Relaxed structures: Pm-3m FeCo(110) on P4mm BaTiO3(110)

2 cells of FeCo(110) on 1 of BaTiO3(110), with [1-10] along [001]; the film is strained by +1.0% and −0.6% in the plane and −0.2% along its normal. The learned potential PET-MAD placed the film on the substrate, for up to three pairs of terminations. DFT then relaxed up to 6 Å on each side of the interface, with the rest of the substrate held and the rest of the film rigid, and the same atoms of each slab alone.

The interface (7 Ba, 12 Co, 12 Fe, 21 O and 7 Ti atoms), relaxed in r2SCAN+rVV10:
59
Lattice="4.0379 0 0 0 5.6231 0 0 0 44.8" pbc="T T F"
O 1.973 1.396 7.01
Ba 4.036 5.618 8.031
O 3.964 2.929 8.193
Ti 2.059 2.592 8.274
O 1.956 4.353 9.517
O 1.985 1.456 9.681
Ba 0.016 2.79 11.03
Ti 2.103 5.542 10.987
O 3.947 5.612 10.985
O 1.974 1.406 12.412
O 1.974 4.217 12.412
Ba 0.013 0 13.818
Ti 2.087 2.812 13.818
O 3.953 2.812 13.818
O 1.974 1.406 15.224
O 1.974 4.217 15.224
Ti 2.087 0 16.63
O 3.953 0 16.63
Ba 0.013 2.812 16.63
O 1.974 1.406 18.036
O 1.974 4.217 18.036
Ba 0.013 0 19.441
Ti 2.087 2.812 19.441
O 3.953 2.812 19.441
O 1.971 1.394 20.902
O 1.974 4.212 20.919
Ba 0.009 2.821 22.242
Ti 2.071 5.613 22.221
O 3.945 0.001 22.308
O 1.951 1.422 23.735
O 1.942 4.287 23.822
Ti 2.102 2.764 24.981
O 3.927 2.846 25.041
Ba 4.008 0.024 25.1
O 1.906 1.715 26.635
Fe 1.505 0.264 28.04
Fe 1.491 3.215 27.996
Co 3.479 1.751 28.087
Co 3.516 4.545 28.168
Fe 3.51 0.349 30.046
Co 1.486 1.741 30.043
Fe 3.51 3.129 30.051
Co 1.49 4.546 30.053
Fe 1.484 0.33 32.049
Co 3.501 1.736 32.06
Fe 1.484 3.145 32.052
Co 3.502 4.549 32.056
Fe 3.506 0.33 34.05
Co 1.487 1.736 34.05
Fe 3.506 3.142 34.05
Co 1.487 4.548 34.05
Fe 1.487 0.33 36.046
Co 3.506 1.736 36.046
Fe 1.487 3.142 36.046
Co 3.506 4.548 36.046
Fe 3.506 0.33 38.041
Co 1.487 1.736 38.041
Fe 3.506 3.142 38.041
Co 1.487 4.548 38.041

The slab of P4mm BaTiO3(110) alone (7 Ba, 21 O and 7 Ti atoms), relaxed in r2SCAN+rVV10:
35
Lattice="4.0379 0 0 0 5.6231 0 0 0 33.6" pbc="T T F"
O 1.973 1.396 7.184
Ba 4.036 5.618 8.205
Ti 2.059 2.592 8.448
O 3.964 2.929 8.367
O 1.956 4.353 9.69
O 1.985 1.456 9.854
Ba 0.016 2.79 11.204
Ti 2.103 5.542 11.16
O 3.947 5.612 11.158
O 1.974 1.406 12.586
O 1.974 4.217 12.586
Ba 0.013 0 13.992
Ti 2.087 2.812 13.992
O 3.953 2.812 13.992
O 1.974 1.406 15.398
O 1.974 4.217 15.398
Ti 2.087 0 16.803
O 3.953 0 16.803
Ba 0.013 2.812 16.803
O 1.974 1.406 18.209
O 1.974 4.217 18.209
Ba 0.013 0 19.615
Ti 2.087 2.812 19.615
O 3.953 2.812 19.615
O 1.969 1.452 20.996
O 1.977 4.246 21.055
O 3.949 0.038 22.45
Ba 0.006 2.831 22.409
Ti 2.098 5.575 22.443
O 1.982 1.509 23.743
O 1.964 4.405 23.925
Ti 2.033 2.633 25.16
O 3.975 2.966 25.228
Ba 4.026 0.04 25.381
O 1.979 1.426 26.409

The strained slab of Pm-3m FeCo(110) alone (12 Co and 12 Fe atoms), relaxed in r2SCAN+rVV10:
24
Lattice="4.0379 0 0 0 5.6231 0 0 0 23.04" pbc="T T F"
Fe 1.452 2.767 6.524
Fe 1.452 5.579 6.524
Co 3.471 1.361 6.609
Co 3.471 4.173 6.609
Co 1.452 1.361 8.53
Fe 3.471 2.767 8.507
Co 1.452 4.173 8.53
Fe 3.471 5.579 8.507
Co 3.47 1.361 10.53
Fe 1.451 2.767 10.525
Co 3.47 4.173 10.53
Fe 1.451 5.579 10.525
Co 1.451 1.361 12.518
Fe 3.47 2.767 12.518
Co 1.451 4.173 12.518
Fe 3.47 5.579 12.518
Co 3.47 1.361 14.513
Fe 1.451 2.767 14.513
Co 3.47 4.173 14.513
Fe 1.451 5.579 14.513
Co 1.451 1.361 16.508
Fe 3.47 2.767 16.508
Co 1.451 4.173 16.508
Fe 3.47 5.579 16.508
